Relaxed surfaces of FeCr3N2 (P4/nmm)

Miller indices refer to the conventional cell with roughly a = 2.9 Å, c = 14.5 Å. A slab's termination, or an adsorbate's site, needn't be the most stable one. Unless it was free, the lattice is the bulk crystal's, which may come from another functional.

A (001) slab (12 Cr, 4 Fe and 8 N atoms), relaxed in r2SCAN:
24
Lattice="2.9328 0 0 0 2.9328 0 0 0 40.5093" pbc="T T F"
Cr 0.733 0.733 7.202
N 2.2 2.2 7.223
N 0.733 0.733 9.191
Cr 2.2 2.2 9.289
Cr 0.733 0.733 11.112
Fe 2.2 2.2 12.482
Fe 0.733 0.733 13.918
Cr 2.2 2.2 15.295
Cr 0.733 0.733 17.116
N 2.2 2.2 17.208
N 0.733 0.733 19.18
Cr 2.2 2.2 19.275
Cr 0.733 0.733 21.234
N 2.2 2.2 21.329
N 0.733 0.733 23.302
Cr 2.2 2.2 23.393
Cr 0.733 0.733 25.214
Fe 2.2 2.2 26.591
Fe 0.733 0.733 28.027
Cr 2.2 2.2 29.398
Cr 0.733 0.733 31.221
N 2.2 2.2 31.319
N 0.733 0.733 33.286
Cr 2.2 2.2 33.307
